Relaxed structures from a DFT study of these cases:
- the reaction O-H* + Ru(tmm)(CO)3 → O-Ru(CO)3(tmm·H)* (Ru(tmm)(CO)3 = tricarbonyl(trimethylenemethane)ruthenium) at a full inhibitor layer of aniline (bound by aniline + OH* → C6H6N* + H2O; 2.7 per nm²), less one molecule per cell, on amorphous TiO2 with 4.1 OH per nm²
- tricarbonyl(trimethylenemethane)ruthenium adsorbed on a full inhibitor layer of aniline (bound by aniline + OH* → C6H6N* + H2O; 2.7 per nm²), less one molecule per cell, on amorphous TiO2 with 4.1 OH per nm²
- the reaction Ru(tmm)(CO)3 → Ru(tmm)(CO)2* + CO (Ru(tmm)(CO)3 = tricarbonyl(trimethylenemethane)ruthenium) at a full inhibitor layer of aniline (bound by aniline + OH* → C6H6N* + H2O; 2.7 per nm²), less one molecule per cell, on amorphous TiO2 with 4.1 OH per nm²
- the reaction [C6H6N]* + Ru(tmm)(CO)3 → [C6H6N]Ru(tmm)(CO)2* + CO (Ru(tmm)(CO)3 = tricarbonyl(trimethylenemethane)ruthenium) at a full inhibitor layer of aniline (bound by aniline + OH* → C6H6N* + H2O; 2.7 per nm²), less one molecule per cell, on amorphous TiO2 with 4.1 OH per nm²
- the reaction [C6H6N]* + Ru(tmm)(CO)3 → [C6H6N]Ru(tmm)(CO)2* + CO (Ru(tmm)(CO)3 = tricarbonyl(trimethylenemethane)ruthenium) at a full inhibitor layer of aniline (bound by aniline + OH* → C6H6N* + H2O; 2.7 per nm²) on amorphous TiO2 with 4.1 OH per nm²
- the reaction O-H* + Ru(tmm)(CO)3 → O-Ru(CO)3(tmm·H)* (Ru(tmm)(CO)3 = tricarbonyl(trimethylenemethane)ruthenium) at a full inhibitor layer of aniline (bound by aniline + OH* → C6H6N* + H2O; 2.7 per nm²) on amorphous TiO2 with 4.1 OH per nm²
- tricarbonyl(trimethylenemethane)ruthenium adsorbed on a full inhibitor layer of aniline (bound by aniline + OH* → C6H6N* + H2O; 2.7 per nm²) on amorphous TiO2 with 4.1 OH per nm²
- the reaction Ru(tmm)(CO)3 → Ru(tmm)(CO)2* + CO (Ru(tmm)(CO)3 = tricarbonyl(trimethylenemethane)ruthenium) at a full inhibitor layer of aniline (bound by aniline + OH* → C6H6N* + H2O; 2.7 per nm²) on amorphous TiO2 with 4.1 OH per nm²

They can include metastable forms and reference structures, such as a clean host or a free molecule. Learned potentials proposed many of the starting structures, and made any amorphous part.

A slab (C24H26N4O71Ti36), relaxed in r2SCAN+rVV10 with the first 47 atoms held:
161
Lattice="13 0 0 -6.5 11.2583 0 0 0 30" pbc="T T F"
O 7.145 3.862 6
O -3.152 5.491 6.403
O 4.19 3.112 6.476
O 3.922 0.177 6.751
Ti 8.773 4.061 6.781
O -2.293 8.465 6.923
O 9.6 2.466 7.042
Ti 5.65 3.967 7.07
Ti -2.344 6.75 7.475
Ti 3.905 1.723 7.724
O 5.365 5.664 7.66
Ti -2.189 10.043 7.885
O -0.652 6.258 7.987
Ti 9.406 1.253 8.396
O 8.118 4.448 8.43
O 4.618 8.38 8.356
O 4.009 11.092 8.418
O 5.609 2.754 8.466
O 7.615 0.843 8.588
O 2.293 1.978 8.579
O -0.467 9.516 8.633
O -3.709 9.711 8.83
Ti 5.281 6.845 9.042
O 4.681 0.531 9.054
O -3.212 6.684 9.059
O 7.301 7.459 9.077
O 1.489 4.777 9.332
O 6.505 10.214 9.357
Ti 4.756 9.804 9.48
Ti 6.247 1.338 9.596
Ti 8.244 5.801 9.605
Ti 0.101 5.889 9.558
Ti -5.105 9.102 9.731
O 9.809 2.031 9.945
O 3.756 6.204 9.909
Ti 1.299 1.832 10.098
Ti 0.307 9.35 10.187
O 2.165 9.78 10.227
O -0.526 1.768 10.281
O 6.402 5.481 10.282
O 0.693 7.411 10.531
Ti 2.87 4.807 10.566
O -1.097 5.112 10.661
O 4.293 3.589 10.766
O 5.373 8.192 10.752
O -0.17 11.157 10.923
O 1.778 0.325 10.963
O 6.792 2.58 11.063
Ti 10.989 1.42 11.196
O 8.902 5.045 11.16
O 1.808 3.086 11.334
O -1.362 8.973 11.318
O 4.395 10.722 11.277
Ti 5.808 4.254 11.438
O -4.381 8.714 11.41
Ti -2.454 4.951 11.837
Ti 2.662 10.153 11.959
O 10.705 3.049 12.138
O 1.961 5.52 12.1
O 8.785 0.737 12.158
Ti 1.53 7.308 12.287
O 3.139 8.14 12.341
Ti -2.853 8.574 12.325
O 4.69 5.602 12.353
Ti 5.068 7.515 12.369
O -2.418 6.762 12.54
O 0.949 9.352 12.453
Ti 2.143 0.08 12.731
Ti 7.461 1.865 12.678
Ti -0.748 10.405 12.66
O -2.711 10.583 12.73
O 6.812 6.986 12.986
O 11.942 1.191 13.114
Ti 1.842 3.396 13.2
O 6.311 3.885 13.309
O 6.264 0.763 13.456
O 2.108 1.648 13.577
O 5.447 8.937 13.552
O -5.587 10.304 13.566
O -2.271 4.725 13.788
Ti -1.486 2.992 13.878
O 0.219 3.704 13.922
O 0.56 6.926 13.884
Ti 5.438 10.808 13.949
H 0.313 5.993 14.001
Ti 7.304 8.325 14.045
O 3.481 10.486 14.022
O 8.379 2.643 14.113
O -3.777 8.179 14.058
O -1.123 9.254 14.074
O 3.227 3.998 14.214
Ti 4.735 4.954 14.17
Ti -2.918 6.429 14.423
O 4.251 6.673 14.623
H 7.131 0.396 14.893
Ti 7.467 4.195 15.026
O 8.527 5.626 15.012
Ti -0.335 8.23 15.34
O 10.757 2.395 15.395
O 7.885 0.366 15.517
O -1.575 6.803 15.493
O 1.396 8.882 15.545
O 5.873 4.78 15.636
Ti 2.721 10.07 15.642
H 0.442 2.236 15.675
O 6.732 7.932 15.732
Ti 9.029 1.91 15.828
N 5.913 11.014 15.767
Ti 4.994 7.478 16.096
H 5.574 10.136 16.172
O 4.051 8.995 16.358
C 0.844 1.613 16.457
O 8.097 3.225 16.53
H -3.407 8.488 16.524
C 0.378 0.305 16.612
H 2.272 7.171 16.975
N 9.745 0.378 17.078
N -0.833 8.835 17.12
H 10.759 0.39 17.17
H 2.161 3.14 17.172
C 1.816 2.12 17.304
C -3.148 8.223 17.542
H -0.033 9.199 17.635
N 4.727 6.46 17.699
C -5.598 10.78 17.653
C 2.306 6.466 17.8
H 7.063 9.757 17.77
H 7.202 0.735 17.907
H 5.53 5.923 18.015
H 0.174 6.35 17.971
H 7.886 7.549 18.015
C -1.835 8.429 17.991
C 2.343 1.331 18.323
C 3.548 6.022 18.283
C 2.649 11.133 18.265
C 1.125 6.005 18.363
C -4.115 7.722 18.4
C 1.881 0.031 18.492
C 7.803 0.121 18.566
H 4.446 10.143 18.907
H 3.106 1.734 18.978
C 3.407 10.344 19.141
C -1.549 8.176 19.344
H -4.208 10.653 19.268
C 1.146 5.106 19.425
C 3.56 5.111 19.35
H 4.513 4.759 19.734
C -3.82 7.461 19.734
H -0.536 8.32 19.701
C 0.741 10.849 19.72
H 0.22 4.748 19.856
C 2.372 4.667 19.913
H -0.301 11.049 19.94
C -2.532 7.705 20.201
C 2.834 9.819 20.287
H 8.419 7.074 20.4
C 1.497 10.065 20.583
H 2.406 3.964 20.737
H 3.434 9.205 20.948
H -2.283 7.508 21.238
H 1.05 9.649 21.477

A slab (C31H32N4O74RuTi36), relaxed in r2SCAN+rVV10 with the first 47 atoms held:
178
Lattice="13 0 0 -6.5 11.2583 0 0 0 30" pbc="T T F"
O 7.145 3.862 6
O -3.152 5.491 6.403
O 4.19 3.112 6.476
O 3.922 0.177 6.751
Ti 8.773 4.061 6.781
O -2.293 8.465 6.923
O 9.6 2.466 7.042
Ti 5.65 3.967 7.07
Ti -2.344 6.75 7.475
Ti 3.905 1.723 7.724
O 5.365 5.664 7.66
Ti -2.189 10.043 7.885
O -0.652 6.258 7.987
Ti 9.406 1.253 8.396
O 8.118 4.448 8.43
O 4.618 8.38 8.356
O 4.009 11.092 8.418
O 5.609 2.754 8.466
O 7.615 0.843 8.588
O 2.293 1.978 8.579
O -0.467 9.516 8.633
O -3.709 9.711 8.83
Ti 5.281 6.845 9.042
O 4.681 0.531 9.054
O -3.212 6.684 9.059
O 7.301 7.459 9.077
O 1.489 4.777 9.332
O 6.505 10.214 9.357
Ti 4.756 9.804 9.48
Ti 6.247 1.338 9.596
Ti 8.244 5.801 9.605
Ti 0.101 5.889 9.558
Ti -5.105 9.102 9.731
O 9.809 2.031 9.945
O 3.756 6.204 9.909
Ti 1.299 1.832 10.098
Ti 0.307 9.35 10.187
O 2.165 9.78 10.227
O -0.526 1.768 10.281
O 6.402 5.481 10.282
O 0.693 7.411 10.531
Ti 2.87 4.807 10.566
O -1.097 5.112 10.661
O 4.293 3.589 10.766
O 5.373 8.192 10.752
O -0.17 11.157 10.923
O 1.778 0.325 10.963
O 6.798 2.572 11.082
Ti 10.987 1.424 11.201
O 8.918 5.047 11.161
O 1.796 3.106 11.307
O -1.351 8.967 11.315
O 4.388 10.735 11.265
Ti 5.814 4.244 11.429
O -4.395 8.736 11.417
Ti -2.44 4.946 11.848
Ti 2.669 10.155 11.959
O 1.952 5.508 12.116
O 8.793 0.744 12.184
O 10.695 3.044 12.173
O 4.682 5.596 12.325
Ti 1.525 7.313 12.292
O 3.132 8.143 12.326
Ti -2.852 8.579 12.307
Ti 5.073 7.516 12.375
O -2.405 6.765 12.528
O 0.95 9.351 12.454
Ti 2.166 0.077 12.721
Ti 7.484 1.884 12.719
Ti -0.734 10.415 12.658
O -2.692 10.572 12.715
O 6.806 6.984 12.988
O 11.929 1.182 13.148
Ti 1.853 3.445 13.172
O 6.307 3.9 13.31
O 6.286 0.765 13.467
O 2.254 1.69 13.458
O 5.48 8.971 13.511
O -5.562 10.359 13.645
O -2.213 4.74 13.813
Ti -1.501 2.977 13.915
O 0.23 3.606 13.918
O 0.539 6.933 13.885
H 0.299 6.003 14.024
O -3.774 8.193 14.031
O 3.497 10.468 14.024
Ti 5.458 10.811 13.998
Ti 4.717 4.993 14.145
Ti 7.299 8.332 14.051
O -1.11 9.281 14.092
O 8.349 2.648 14.197
O 3.202 4.05 14.244
Ti -2.903 6.462 14.405
O 4.249 6.734 14.523
H 7.178 0.447 14.901
Ti 7.455 4.25 14.988
O 8.548 5.651 14.989
H 1.279 1.435 15.206
O 10.708 2.378 15.445
Ti -0.32 8.269 15.353
O -1.631 6.896 15.528
O 1.436 8.871 15.511
O 7.911 0.395 15.55
O 5.871 4.886 15.607
Ti 2.729 10.078 15.64
O 6.707 7.9 15.703
N 5.844 11.01 15.846
Ti 9.024 1.934 15.992
Ti 4.95 7.444 16.075
H -3.187 9.263 16.163
C 1.15 1.315 16.267
H 5.399 10.215 16.314
O 4.048 8.961 16.375
O 8.039 3.343 16.558
O 0.002 4.639 16.64
C 0.146 0.465 16.735
H 2.791 2.594 16.752
C 2.009 1.953 17.148
N -0.735 8.98 17.104
N 9.666 0.287 17.164
C -3.146 9.127 17.238
H -2.88 5.857 17.308
H 2.123 7.419 17.295
H 10.66 0.345 17.372
C -0.341 3.879 17.403
H 7.666 6.327 17.516
H -5.256 9.247 17.49
N 4.536 6.344 17.589
H 5.251 5.636 17.741
H 0.078 9.199 17.675
H 7.129 0.785 17.946
C -1.898 8.978 17.86
C -4.305 9.142 17.994
C 0.001 0.308 18.122
C 2.215 6.773 18.161
C -2.924 5.459 18.313
C 2.482 10.998 18.293
C 3.444 6.152 18.424
C 1.864 1.787 18.521
C 7.706 5.933 18.528
H 5.748 10.895 18.519
C 7.671 0.114 18.601
Ru 8.513 3.839 18.633
H 0.171 7.001 18.738
H -1.973 5.244 18.782
H 4.124 9.733 18.873
C 0.845 0.971 18.998
C 1.122 6.541 18.981
C 8.98 5.792 19.149
C 3.135 10.087 19.133
H 2.531 2.293 19.206
C 9.772 2.554 19.206
H 6.854 6.142 19.164
C -1.862 8.834 19.257
C 6.96 3.064 19.36
C -4.259 9.028 19.379
C 3.538 5.297 19.535
O 10.571 1.919 19.739
H 4.479 4.799 19.743
H -0.907 8.694 19.748
C 0.567 10.914 19.764
O 6.02 2.71 19.927
C -3.029 8.87 20.004
H -5.173 9.051 19.96
H -0.437 11.241 19.998
H 0.71 0.834 20.064
C 1.222 5.697 20.082
C 2.521 9.621 20.284
C 8.929 5.049 20.38
C 2.439 5.079 20.352
C 1.241 10.048 20.616
H 0.36 5.513 20.712
H 9.86 4.803 20.876
H 3.042 8.912 20.916
H 8.074 5.184 21.033
H -2.975 8.76 21.082
H 2.535 4.412 21.201
H 0.765 9.694 21.522

A slab (C30H32N4O73RuTi36), relaxed in r2SCAN+rVV10 with the first 47 atoms held:
176
Lattice="13 0 0 -6.5 11.2583 0 0 0 30" pbc="T T F"
O 7.145 3.862 6
O -3.152 5.491 6.403
O 4.19 3.112 6.476
O 3.922 0.177 6.751
Ti 8.773 4.061 6.781
O -2.293 8.465 6.923
O 9.6 2.466 7.042
Ti 5.65 3.967 7.07
Ti -2.344 6.75 7.475
Ti 3.905 1.723 7.724
O 5.365 5.664 7.66
Ti -2.189 10.043 7.885
O -0.652 6.258 7.987
Ti 9.406 1.253 8.396
O 8.118 4.448 8.43
O 4.618 8.38 8.356
O 4.009 11.092 8.418
O 5.609 2.754 8.466
O 7.615 0.843 8.588
O 2.293 1.978 8.579
O -0.467 9.516 8.633
O -3.709 9.711 8.83
Ti 5.281 6.845 9.042
O 4.681 0.531 9.054
O -3.212 6.684 9.059
O 7.301 7.459 9.077
O 1.489 4.777 9.332
O 6.505 10.214 9.357
Ti 4.756 9.804 9.48
Ti 6.247 1.338 9.596
Ti 8.244 5.801 9.605
Ti 0.101 5.889 9.558
Ti -5.105 9.102 9.731
O 9.809 2.031 9.945
O 3.756 6.204 9.909
Ti 1.299 1.832 10.098
Ti 0.307 9.35 10.187
O 2.165 9.78 10.227
O -0.526 1.768 10.281
O 6.402 5.481 10.282
O 0.693 7.411 10.531
Ti 2.87 4.807 10.566
O -1.097 5.112 10.661
O 4.293 3.589 10.766
O 5.373 8.192 10.752
O -0.17 11.157 10.923
O 1.778 0.325 10.963
O 6.795 2.577 11.077
Ti 10.987 1.421 11.199
O 8.916 5.044 11.159
O 1.806 3.095 11.318
O -1.364 8.976 11.31
O 4.389 10.734 11.267
Ti 5.81 4.247 11.433
O -4.397 8.724 11.415
Ti -2.444 4.944 11.846
Ti 2.662 10.16 11.967
O 1.954 5.51 12.105
O 8.785 0.744 12.177
O 10.698 3.041 12.171
O 4.679 5.599 12.339
Ti 1.526 7.311 12.285
O 3.134 8.136 12.331
Ti -2.856 8.582 12.309
Ti 5.068 7.515 12.368
O 0.945 9.352 12.449
O -2.406 6.766 12.525
Ti -0.748 10.421 12.649
Ti 2.145 0.088 12.734
Ti 7.471 1.882 12.715
O -2.709 10.584 12.724
O 6.804 6.977 12.981
O 11.936 1.183 13.149
Ti 1.834 3.439 13.181
O 6.295 3.888 13.315
O 6.262 0.769 13.457
O 2.147 1.679 13.533
O 5.476 8.956 13.517
O -5.568 10.334 13.625
O -2.235 4.733 13.807
Ti -1.507 2.982 13.915
O 0.208 3.685 13.908
O 0.525 6.905 13.86
H 0.251 5.977 13.954
O -3.774 8.19 14.033
Ti 7.302 8.324 14.036
O 3.493 10.45 13.992
Ti 5.438 10.804 13.982
O -1.119 9.273 14.077
O 8.334 2.634 14.189
O 3.198 4.029 14.235
Ti 4.713 4.979 14.154
Ti -2.909 6.461 14.398
O 4.228 6.698 14.585
H 7.182 0.408 14.858
Ti 7.445 4.223 14.999
O 8.542 5.621 14.957
H 0.827 1.813 15.264
Ti -0.303 8.254 15.314
O 10.686 2.357 15.422
O 7.922 0.346 15.497
O -1.617 6.872 15.504
O 1.465 8.813 15.454
O 5.873 4.89 15.615
Ti 2.746 10.027 15.624
O 6.736 7.905 15.707
N 5.801 11.007 15.834
Ti 9.014 1.886 15.98
Ti 5.01 7.407 16.1
H -3.027 9.555 16.055
C 0.643 1.703 16.32
O 4.074 8.921 16.346
H 5.465 10.154 16.289
O 8.013 3.281 16.56
C -0.112 0.61 16.75
H 2.229 6.808 16.776
H 1.784 3.426 16.871
H -2.335 5.003 16.857
N -0.683 8.937 17.077
C -3.06 9.34 17.118
N 9.595 0.225 17.163
C 1.198 2.586 17.229
H 8.449 6.269 17.156
H -5.148 9.718 17.289
H 10.569 0.262 17.459
N 4.669 6.44 17.728
H 0.123 9.005 17.694
C 2.25 6.497 17.816
C -1.874 8.994 17.779
C -4.247 9.448 17.821
H 7.088 0.953 17.891
C -2.376 4.796 17.917
H 0.115 6.487 18.018
C 12.741 0.399 18.131
H 5.452 5.929 18.129
C 8.519 6.004 18.203
C 2.308 10.952 18.234
H -1.477 4.367 18.345
C 3.489 6.257 18.434
C 7.536 0.198 18.525
C 1.065 6.317 18.514
H 5.709 10.782 18.492
C 1.024 2.389 18.597
Ru 8.734 3.785 18.566
C 9.763 5.573 18.748
H 3.798 9.506 18.8
H 7.83 6.511 18.868
C 0.302 1.286 19.038
C 2.837 9.942 19.046
C -1.928 8.727 19.157
C -4.285 9.228 19.194
H 1.462 3.081 19.304
C 9.613 2.321 19.35
C 7.072 3.464 19.41
H -1.022 8.421 19.666
H -5.214 9.338 19.741
C 0.354 11.023 19.653
C 3.494 5.816 19.767
C 1.081 5.901 19.842
H 5.88 0.183 19.876
C -3.118 8.857 19.854
O 10.233 1.612 20.015
O 6.096 3.318 20.002
H 0.17 1.109 20.099
C 9.627 5.046 20.083
C 2.144 9.504 20.165
H 4.441 5.605 20.251
H 0.151 5.76 20.38
C 2.303 5.647 20.458
C 0.913 10.06 20.486
H -2.505 4.608 20.563
H 8.912 5.513 20.75
H 2.571 8.721 20.781
H -3.136 8.657 20.92
H 0.379 9.731 21.37
H 2.332 5.308 21.487

A slab (C24H26N4O71Ti36), relaxed in r2SCAN+rVV10 with the first 47 atoms held:
161
Lattice="13 0 0 -6.5 11.2583 0 0 0 30" pbc="T T F"
O 7.145 3.862 6
O -3.152 5.491 6.403
O 4.19 3.112 6.476
O 3.922 0.177 6.751
Ti 8.773 4.061 6.781
O -2.293 8.465 6.923
O 9.6 2.466 7.042
Ti 5.65 3.967 7.07
Ti -2.344 6.75 7.475
Ti 3.905 1.723 7.724
O 5.365 5.664 7.66
Ti -2.189 10.043 7.885
O -0.652 6.258 7.987
Ti 9.406 1.253 8.396
O 8.118 4.448 8.43
O 4.618 8.38 8.356
O 4.009 11.092 8.418
O 5.609 2.754 8.466
O 7.615 0.843 8.588
O 2.293 1.978 8.579
O -0.467 9.516 8.633
O -3.709 9.711 8.83
Ti 5.281 6.845 9.042
O 4.681 0.531 9.054
O -3.212 6.684 9.059
O 7.301 7.459 9.077
O 1.489 4.777 9.332
O 6.505 10.214 9.357
Ti 4.756 9.804 9.48
Ti 6.247 1.338 9.596
Ti 8.244 5.801 9.605
Ti 0.101 5.889 9.558
Ti -5.105 9.102 9.731
O 9.809 2.031 9.945
O 3.756 6.204 9.909
Ti 1.299 1.832 10.098
Ti 0.307 9.35 10.187
O 2.165 9.78 10.227
O -0.526 1.768 10.281
O 6.402 5.481 10.282
O 0.693 7.411 10.531
Ti 2.87 4.807 10.566
O -1.097 5.112 10.661
O 4.293 3.589 10.766
O 5.373 8.192 10.752
O -0.17 11.157 10.923
O 1.778 0.325 10.963
O 6.796 2.577 11.064
Ti 10.989 1.423 11.199
O 8.909 5.048 11.161
O 1.801 3.095 11.324
O -1.366 8.975 11.314
O 4.398 10.724 11.281
Ti 5.811 4.251 11.431
O -4.39 8.716 11.413
Ti -2.447 4.951 11.841
Ti 2.668 10.135 11.957
O 1.954 5.512 12.113
O 8.794 0.729 12.163
O 10.711 3.053 12.151
O 4.681 5.595 12.33
Ti 1.517 7.308 12.301
O 3.131 8.137 12.337
Ti -2.859 8.573 12.324
Ti 5.069 7.511 12.371
O -2.412 6.763 12.542
O 0.95 9.35 12.45
Ti 2.148 0.086 12.733
Ti 7.469 1.848 12.669
Ti -0.749 10.393 12.661
O -2.714 10.573 12.738
O 6.802 6.986 12.99
O 11.945 1.196 13.119
Ti 1.859 3.426 13.188
O 6.31 3.903 13.308
O 6.267 0.757 13.454
O 2.17 1.675 13.54
O 5.448 8.951 13.529
O -5.588 10.332 13.591
O -2.225 4.738 13.798
Ti -1.466 2.993 13.89
O 0.559 6.961 13.904
Ti 5.426 10.806 13.945
O 0.253 3.674 13.959
Ti 7.293 8.335 14.05
O 3.465 10.471 14.049
O 8.376 2.647 14.106
Ti 4.749 4.972 14.147
H 0.346 6.026 14.058
O -3.78 8.174 14.053
O -1.11 9.234 14.062
O 3.235 4.026 14.229
Ti -2.906 6.435 14.424
O 4.285 6.707 14.566
H 7.128 0.409 14.879
Ti 7.465 4.205 15.015
O 8.537 5.623 14.99
O 10.763 2.405 15.403
Ti -0.385 8.273 15.418
O 7.872 0.382 15.519
H 0.791 1.947 15.488
O -1.604 6.834 15.544
O 5.866 4.788 15.635
O 1.351 8.905 15.647
O 6.712 7.928 15.713
Ti 2.688 10.077 15.672
Ti 9.028 1.927 15.814
N 5.858 10.978 15.773
Ti 4.951 7.498 16.085
H 5.42 10.143 16.179
C 0.981 1.415 16.407
H -3.521 8.35 16.416
O 4.031 9.014 16.407
O 8.101 3.243 16.519
H 2.666 4.893 16.47
C 0.282 0.234 16.671
H 0.248 4.938 16.98
N 9.714 0.387 17.089
H 2.473 2.789 17.073
N -1.031 9.085 17.062
H 10.727 0.399 17.187
C 2.286 5.562 17.233
C 1.926 1.884 17.304
H 4.947 5.474 17.492
C 0.924 5.603 17.508
C -3.314 8.342 17.477
N 4.558 6.408 17.599
H -0.266 9.539 17.557
H 7.132 0.762 17.802
C 3.177 6.404 17.909
C -2.07 8.801 17.935
C -5.962 10.809 17.871
H 7.783 7.525 17.975
H 6.526 9.873 18.07
C 9.122 0.134 18.355
C -4.281 7.905 18.368
C 2.177 1.202 18.49
C 0.43 6.495 18.454
C 7.761 0.37 18.59
H -0.631 6.532 18.668
C 1.476 0.035 18.769
C 2.672 7.3 18.854
C 1.313 7.341 19.122
H 2.916 1.575 19.188
H 4.47 10.731 19.227
C -1.889 8.917 19.326
H 3.36 7.958 19.371
C 3.414 10.908 19.403
C -4.067 7.967 19.741
H -0.946 9.298 19.7
H -4.82 10.734 19.674
C 7.222 0.137 19.849
H 0.942 8.036 19.868
H 6.173 0.35 20.018
C -2.871 8.503 20.211
H 8.175 7.616 20.43
C 2.862 10.669 20.651
C 1.512 10.909 20.884
H -2.694 8.584 21.278
H 3.494 10.297 21.449
H 1.084 10.731 21.863

A slab (C24H26N4O71Ti36), relaxed in r2SCAN+rVV10 with the first 47 atoms held:
161
Lattice="13 0 0 -6.5 11.2583 0 0 0 30" pbc="T T F"
O 7.145 3.862 6
O -3.152 5.491 6.403
O 4.19 3.112 6.476
O 3.922 0.177 6.751
Ti 8.773 4.061 6.781
O -2.293 8.465 6.923
O 9.6 2.466 7.042
Ti 5.65 3.967 7.07
Ti -2.344 6.75 7.475
Ti 3.905 1.723 7.724
O 5.365 5.664 7.66
Ti -2.189 10.043 7.885
O -0.652 6.258 7.987
Ti 9.406 1.253 8.396
O 8.118 4.448 8.43
O 4.618 8.38 8.356
O 4.009 11.092 8.418
O 5.609 2.754 8.466
O 7.615 0.843 8.588
O 2.293 1.978 8.579
O -0.467 9.516 8.633
O -3.709 9.711 8.83
Ti 5.281 6.845 9.042
O 4.681 0.531 9.054
O -3.212 6.684 9.059
O 7.301 7.459 9.077
O 1.489 4.777 9.332
O 6.505 10.214 9.357
Ti 4.756 9.804 9.48
Ti 6.247 1.338 9.596
Ti 8.244 5.801 9.605
Ti 0.101 5.889 9.558
Ti -5.105 9.102 9.731
O 9.809 2.031 9.945
O 3.756 6.204 9.909
Ti 1.299 1.832 10.098
Ti 0.307 9.35 10.187
O 2.165 9.78 10.227
O -0.526 1.768 10.281
O 6.402 5.481 10.282
O 0.693 7.411 10.531
Ti 2.87 4.807 10.566
O -1.097 5.112 10.661
O 4.293 3.589 10.766
O 5.373 8.192 10.752
O -0.17 11.157 10.923
O 1.778 0.325 10.963
O 6.788 2.573 11.076
Ti 10.988 1.425 11.201
O 8.909 5.037 11.157
O 1.799 3.092 11.331
O -1.384 8.981 11.274
O 4.395 10.73 11.28
Ti 5.807 4.253 11.433
O -4.382 8.74 11.415
Ti -2.448 4.946 11.84
Ti 2.671 10.124 11.957
O 1.949 5.514 12.108
O 8.788 0.727 12.161
O 10.705 3.048 12.165
O 4.669 5.6 12.314
Ti 1.507 7.303 12.305
O 3.124 8.143 12.334
Ti -2.844 8.579 12.328
Ti 5.064 7.519 12.375
O 0.944 9.35 12.435
O -2.436 6.762 12.526
Ti -0.75 10.39 12.638
Ti 2.141 0.072 12.729
Ti 7.461 1.826 12.671
O -2.709 10.593 12.737
O 6.787 6.987 13.003
O 11.94 1.192 13.139
Ti 1.841 3.409 13.196
O 6.273 3.909 13.326
O 6.264 0.729 13.469
O 5.439 8.96 13.535
O 2.145 1.659 13.553
O -5.586 10.321 13.6
O -2.216 4.75 13.799
Ti -1.481 2.994 13.91
O 0.532 6.938 13.891
O -1.149 9.132 13.949
O 0.243 3.667 13.979
H 0.343 5.999 14.05
O 3.45 10.49 14.042
Ti 5.428 10.805 13.96
O 8.335 2.64 14.117
Ti 4.721 4.984 14.128
O -3.799 8.169 14.058
Ti 7.282 8.328 14.078
O 3.218 4.018 14.228
Ti -2.933 6.445 14.407
O 4.24 6.723 14.522
H 7.087 0.416 14.915
Ti 7.42 4.228 15.02
O 8.532 5.618 14.982
O 10.715 2.424 15.411
Ti -0.441 8.282 15.394
H 1.049 1.697 15.478
O 7.815 0.382 15.574
O 5.84 4.892 15.628
O -1.668 6.867 15.575
O 1.309 8.94 15.566
O 6.683 7.903 15.728
Ti 2.674 10.073 15.655
Ti 8.968 1.935 15.819
N 5.836 10.942 15.795
Ti 4.917 7.444 16.072
H 5.403 10.098 16.19
H 2.479 4.923 16.379
O 3.996 8.957 16.361
C 0.837 1.456 16.51
O 8.03 3.267 16.514
H 0.04 5.076 16.724
C -0.009 0.38 16.797
N -1.151 9.396 16.804
H -0.581 10.238 16.859
N 9.73 0.359 17.03
H 10.734 0.519 17.078
C 2.078 5.633 17.094
H -3.075 7.574 17.226
H 2.09 2.99 17.302
C 0.704 5.737 17.27
C 1.424 2.171 17.538
H 4.69 5.438 17.498
N 4.351 6.394 17.579
C 2.957 6.463 17.798
C -2.126 9.424 17.784
C -3.074 8.397 17.926
C 12.778 0.022 18.14
C 0.182 6.683 18.147
H 1.18 10.276 18.139
C 9.181 0.552 18.323
H -0.888 6.767 18.292
H 5.652 10.423 18.37
H 5.031 0.055 18.58
C 2.424 7.412 18.678
C -2.171 10.493 18.697
H 10.585 2.102 18.827
C 1.053 7.515 18.849
C 1.591 11.059 18.769
C 1.168 1.849 18.868
H 8.283 7.621 19.045
C -3.995 8.426 18.961
C 0.351 0.765 19.161
C 9.733 1.524 19.17
H 3.102 8.064 19.218
H 0.65 8.246 19.541
H 1.618 2.429 19.665
C -3.088 10.506 19.733
C -4.001 9.468 19.883
C 7.564 0.02 20.034
H 0.161 0.485 20.19
H 3.405 0.083 20.425
C 9.199 1.737 20.43
H 0.222 10.685 20.369
H -4.719 9.478 20.693
C 8.11 0.989 20.868
H 9.635 2.493 21.072
H 7.696 1.155 21.854
